Relaxed structures from a DFT study of C on O's site in ZrO2 (P21/c); on the O site with 3 Zr at a mean 2.09 Å

They can include metastable forms, forms that only their symmetry keeps from distorting, and reference structures, such as a clean host or a free molecule. Many lattices were held, and may come from another functional. Learned potentials proposed many of the starting structures, and made any amorphous part.

A supercell with the defect (1 C, 95 O and 48 Zr atoms, charge +1, net moment 1 μB), relaxed in HSE06:
144
Lattice="-4.2917 -10.4497 -5.2508 4.2917 -10.4497 5.2508 -11.1685 5.2249 5.2802" pbc="T T T"
Zr -3.388 -10.23 -3.727
O -4.95 -9.108 -2.742
O -4.511 -11.796 -2.509
O -4.507 -6.571 -2.482
O -2.613 -14.777 -1.839
O -2.626 -9.555 -1.816
O -7.775 -9.545 -1.833
O -2.624 -4.343 -1.811
Zr -6.066 -10.666 -1.529
Zr -6.071 -5.43 -1.513
Zr -3.813 -13.291 -1.107
Zr -3.821 -8.061 -1.086
Zr -8.965 -8.046 -1.077
O -2.095 -17.371 -0.77
O -7.255 -12.175 -0.788
O -2.104 -12.161 -0.799
O -12.404 -6.968 -0.787
O -2.106 -6.959 -0.777
O -7.266 -6.905 -0.771
O -0.237 -19.623 -0.117
O -5.386 -14.404 -0.11
O -0.229 -14.398 -0.128
O -10.521 -9.175 -0.101
O -5.385 -9.181 -0.126
O -0.219 -9.172 -0.133
O -10.533 -3.964 -0.116
O -0.24 -3.953 -0.111
O -5.412 -3.94 -0.097
O -4.923 -11.722 0.114
O -10.079 -6.486 0.14
O -4.919 -6.489 0.136
O -8.162 -3.43 0.718
O -3.045 -13.956 0.777
O -8.186 -8.72 0.808
O -13.367 -3.51 0.818
O -3.077 -3.499 0.821
O -3.071 -8.737 0.886
Zr -1.33 -18.057 1.122
Zr -6.517 -12.855 1.099
Zr -1.325 -12.848 1.08
Zr -11.64 -7.613 1.123
Zr -6.472 -7.612 1.119
Zr -1.335 -7.611 1.095
Zr -11.676 -2.382 1.132
Zr -1.341 -2.396 1.107
Zr -6.454 -2.43 1.225
Zr -4.244 -15.435 1.531
Zr 0.906 -15.45 1.527
Zr -4.245 -10.3 1.495
Zr 0.95 -10.23 1.495
Zr -9.379 -4.99 1.537
Zr 0.911 -5.002 1.528
Zr -4.244 0.235 1.544
Zr -9.379 -10.221 1.551
Zr -4.236 -5.031 1.554
O -7.68 -11.324 1.838
O -2.499 -11.338 1.848
O -7.677 -6.101 1.84
O -2.517 -6.101 1.83
O -2.557 -0.896 1.832
O -2.547 -16.555 1.86
O -12.84 -6.117 1.853
O -7.679 -0.918 1.866
O -5.834 -14.364 2.523
O -0.657 -14.335 2.511
O -10.956 -9.098 2.53
O -5.738 -9.111 2.507
O -0.656 -9.106 2.497
O -10.951 -3.88 2.512
O -5.803 -3.87 2.541
O -0.665 -3.891 2.516
O -5.814 1.341 2.511
O -5.409 -11.87 2.701
O -0.149 -11.819 2.724
O -0.2 -6.575 2.75
O -5.351 -17.019 2.762
O -10.506 -11.785 2.775
O -10.491 -6.55 2.757
O -5.367 -6.583 2.769
O -10.512 -1.342 2.771
O -5.341 -1.344 2.775
O -8.647 -14.799 3.445
O -3.443 -14.643 3.405
O 1.657 -9.552 3.421
O -8.607 -9.534 3.438
O -8.601 -4.291 3.393
O -3.5 -4.376 3.469
O -8.649 0.862 3.454
Zr -6.941 -15.917 3.734
Zr -12.063 -10.66 3.75
Zr -6.884 -10.655 3.746
Zr -1.588 -10.603 3.676
Zr -1.774 -5.467 3.741
Zr -12.071 -5.441 3.743
Zr -6.917 -5.474 3.756
Zr -12.067 -0.224 3.762
Zr -6.929 -0.214 3.758
C -3.824 -10.235 3.96
Zr -4.792 -13.301 4.138
Zr -9.827 -13.28 4.173
Zr 0.487 -13.313 4.16
Zr -9.822 -8.054 4.17
Zr -4.695 -8.141 4.237
Zr 0.514 -8.022 4.167
Zr -9.82 -2.827 4.163
Zr -4.673 -2.84 4.194
Zr -9.832 2.375 4.176
O -3.39 -11.478 4.39
O -2.922 -7.07 4.413
O -8.12 -12.164 4.466
O 2.165 -12.16 4.472
O -8.132 -6.918 4.496
O -8.108 -1.717 4.488
O -1.048 -9.174 5.137
O -6.341 -9.161 5.199
O -6.242 -3.981 5.157
O -0.78 -11.754 5.335
O -10.938 -11.712 5.412
O -5.838 -11.746 5.398
O -10.938 -6.486 5.383
O -5.773 -6.532 5.393
O -0.635 -6.478 5.382
O -10.937 -1.265 5.398
O -5.782 -1.273 5.399
O -10.951 3.955 5.402
O -9.088 -8.717 6.086
O 1.247 -8.718 6.066
O -9.05 -3.514 6.052
O -3.936 -3.497 6.081
O -9.064 1.715 6.071
O -3.96 -8.657 6.17
Zr -7.354 -7.634 6.394
Zr -2.196 -7.616 6.372
Zr -7.345 -2.386 6.38
Zr -5.101 -10.248 6.782
Zr -5.123 -5.021 6.802
O -8.563 -11.348 7.127
O -8.537 -6.105 7.115
O -3.376 -6.094 7.067
O -8.552 -0.907 7.119
O -6.677 -9.122 7.8
O -6.679 -3.88 7.786
O -6.221 -6.574 8.029
Zr -7.788 -5.443 9.015
